Relaxed crystal structures

Ta4Mo3Os (Pmmm), relaxed in r2SCAN:
{"group": "Pmmm", "cell": {"a": 3.194, "b": 4.536, "c": 9.09}, "sites": [["Ta", "1a", 0, 0, 0], ["Ta", "1c", 0, 0, 0.5], ["Ta", "2r", 0, 0.5, 0.2512], ["Mo", "1f", 0.5, 0.5, 0], ["Mo", "2s", 0.5, 0, 0.2533], ["Os", "1h", 0.5, 0.5, 0.5]]}

Mo3As (P4/nmm), relaxed in r2SCAN:
{"group": "P4/nmm", "origin": 2, "cell": {"a": 3.219, "c": 12.171}, "sites": [["Mo", "2c", 0.25, 0.25, 0.0649], ["Mo", "2c", 0.25, 0.25, 0.8145], ["Mo", "2c", 0.25, 0.25, 0.3263], ["As", "2c", 0.25, 0.25, 0.5808]]}

MoAuB2 (P3m1), relaxed in r2SCAN:
{"group": "P3m1", "cell": {"a": 3.055, "c": 11.253}, "sites": [["Mo", "1a", 0, 0, 0], ["B", "1b", "1/3", "2/3", 0.1302], ["B", "1c", "2/3", "1/3", 0.1239], ["Mo", "1a", 0, 0, 0.2682], ["B", "1b", "1/3", "2/3", 0.4041], ["B", "1a", 0, 0, 0.459], ["Au", "1b", "1/3", "2/3", 0.601], ["Au", "1c", "2/3", "1/3", 0.8014]]}

MoAu2B4 (P-3m1), relaxed in r2SCAN:
{"group": "P-3m1", "cell": {"a": 3.01, "c": 9.876}, "sites": [["Mo", "1a", 0, 0, 0], ["B", "2d", "1/3", "2/3", 0.157], ["B", "2c", 0, 0, 0.217], ["Au", "2d", "1/3", "2/3", 0.3843]]}

Mo2ReIr2B3 (P3m1), relaxed in r2SCAN:
{"group": "P3m1", "cell": {"a": 2.877, "c": 13.308}, "sites": [["Ir", "1a", 0, 0, 0], ["B", "1b", "1/3", "2/3", 0.0994], ["Mo", "1a", 0, 0, 0.2217], ["B", "1b", "1/3", "2/3", 0.3352], ["Re", "1a", 0, 0, 0.4442], ["Mo", "1b", "1/3", "2/3", 0.6065], ["B", "1a", 0, 0, 0.7269], ["Ir", "1b", "1/3", "2/3", 0.8264]]}

Mo2ReIr2B3 (R3m), relaxed in r2SCAN:
{"group": "R3m", "cell": {"a": 3.222, "c": 32.888}, "sites": [["Ir", "3a", 0, 0, 0], ["B", "3a", 0, 0, 0.6883], ["Mo", "3a", 0, 0, 0.4005], ["B", "3a", 0, 0, 0.7703], ["Re", "3a", 0, 0, 0.1361], ["Mo", "3a", 0, 0, 0.5335], ["B", "3a", 0, 0, 0.9075], ["Ir", "3a", 0, 0, 0.266]]}

MoOsIrB (P-3m1), relaxed in r2SCAN:
{"group": "P-3m1", "cell": {"a": 2.862, "c": 14.465}, "sites": [["Os", "2d", "1/3", "2/3", 0.0743], ["Mo", "2d", "2/3", "1/3", 0.2217], ["B", "2c", 0, 0, 0.3294], ["Ir", "2d", "1/3", "2/3", 0.4154]]}

WMoOsB (Cmc21), relaxed in r2SCAN:
{"group": "Cmc2_1", "cell": {"a": 2.995, "b": 9.232, "c": 7.362}, "sites": [["Os", "4a", 0, 0.1385, 0.0556], ["W", "4a", 0, 0.1374, 0.4418], ["Mo", "4a", 0, 0.4265, 0.247], ["B", "4a", 0, 0.7344, 0.2401]]}

MoRe2Al (Fm-3m), relaxed in r2SCAN:
{"group": "Fm-3m", "cell": {"a": 6.17}, "sites": [["Al", "4a", 0, 0, 0], ["Mo", "4b", 0.5, 0.5, 0.5], ["Re", "8c", 0.25, 0.25, 0.25]]}

Mo3IrPtB3 (R3m), relaxed in r2SCAN:
{"group": "R3m", "cell": {"a": 3.239, "c": 33.152}, "sites": [["Ir", "3a", 0, 0, 0], ["B", "3a", 0, 0, 0.6876], ["Mo", "3a", 0, 0, 0.3994], ["B", "3a", 0, 0, 0.7689], ["Mo", "3a", 0, 0, 0.136], ["Mo", "3a", 0, 0, 0.5348], ["B", "3a", 0, 0, 0.9058], ["Pt", "3a", 0, 0, 0.2677]]}
